Relaxed crystal structures

La3RuI3 (P21/m), relaxed in PBE:
{"group": "P2_1/m", "cell": {"a": 9.614, "b": 4.411, "c": 12.647, "beta": 93.06}, "sites": [["La", "2e", 0.0951, 0.25, 0.3965], ["La", "2e", 0.1154, 0.25, 0.829], ["La", "2e", 0.6856, 0.25, 0.38], ["Ru", "2e", 0.1134, 0.25, 0.6289], ["I", "2e", 0.131, 0.25, 0.1204], ["I", "2e", 0.6054, 0.25, 0.6342], ["I", "2e", 0.6354, 0.25, 0.1214]]}

La2GeI2 (R-3m), relaxed in PBE:
{"group": "R-3m", "cell": {"a": 4.502, "c": 35.17}, "sites": [["Ge", "3a", 0, 0, 0], ["La", "6c", 0, 0, 0.3812], ["I", "6c", 0, 0, 0.227]]}

LaPtSb (P63mc), relaxed in PBE:
{"group": "P6_3mc", "cell": {"a": 4.611, "c": 8.347}, "sites": [["La", "2a", 0, 0, 0.25], ["Pt", "2b", "1/3", "2/3", 0.0326], ["Sb", "2b", "1/3", "2/3", 0.49]]}

LaRhTe (F-43m), relaxed in PBE:
{"group": "F-43m", "cell": {"a": 6.762}, "sites": [["Te", "4a", 0, 0, 0], ["La", "4b", 0.5, 0.5, 0.5], ["Rh", "4c", 0.25, 0.25, 0.25]]}

LaRhTe (Pnma), relaxed in PBE:
{"group": "Pnma", "cell": {"a": 8.281, "b": 4.706, "c": 7.644}, "sites": [["La", "4c", 0.0089, 0.25, 0.718], ["Rh", "4c", 0.2391, 0.25, 0.4431], ["Te", "4c", 0.2131, 0.25, 0.0944]]}

LaAsTe (Pnma), relaxed in PBE:
{"group": "Pnma", "cell": {"a": 7.894, "b": 4.206, "c": 10.427}, "sites": [["La", "4c", 0.2234, 0.25, 0.3444], ["As", "4c", 0.0897, 0.25, 0.0386], ["Te", "4c", 0.0935, 0.25, 0.6508]]}

LaPtI (P4/nmm), relaxed in PBE:
{"group": "P4/nmm", "origin": 2, "cell": {"a": 4.124, "c": 11.663}, "sites": [["Pt", "2a", 0.75, 0.25, 0], ["La", "2c", 0.25, 0.25, 0.1779], ["I", "2c", 0.25, 0.25, 0.6691]]}

La3OsI3 (P21/m), relaxed in PBE:
{"group": "P2_1/m", "cell": {"a": 9.549, "b": 4.421, "c": 12.736, "beta": 93.01}, "sites": [["La", "2e", 0.0939, 0.25, 0.3949], ["La", "2e", 0.1156, 0.25, 0.8306], ["La", "2e", 0.6875, 0.25, 0.3807], ["Os", "2e", 0.1129, 0.25, 0.6249], ["I", "2e", 0.1318, 0.25, 0.1192], ["I", "2e", 0.6047, 0.25, 0.6338], ["I", "2e", 0.635, 0.25, 0.1229]]}

LaAuPb (F-43m), relaxed in PBE:
{"group": "F-43m", "cell": {"a": 7.091}, "sites": [["Pb", "4a", 0, 0, 0], ["La", "4b", 0.5, 0.5, 0.5], ["Au", "4c", 0.25, 0.25, 0.25]]}

LaPtSb (F-43m), relaxed in PBE:
{"group": "F-43m", "cell": {"a": 6.865}, "sites": [["Sb", "4a", 0, 0, 0], ["La", "4b", 0.5, 0.5, 0.5], ["Pt", "4c", 0.25, 0.25, 0.25]]}
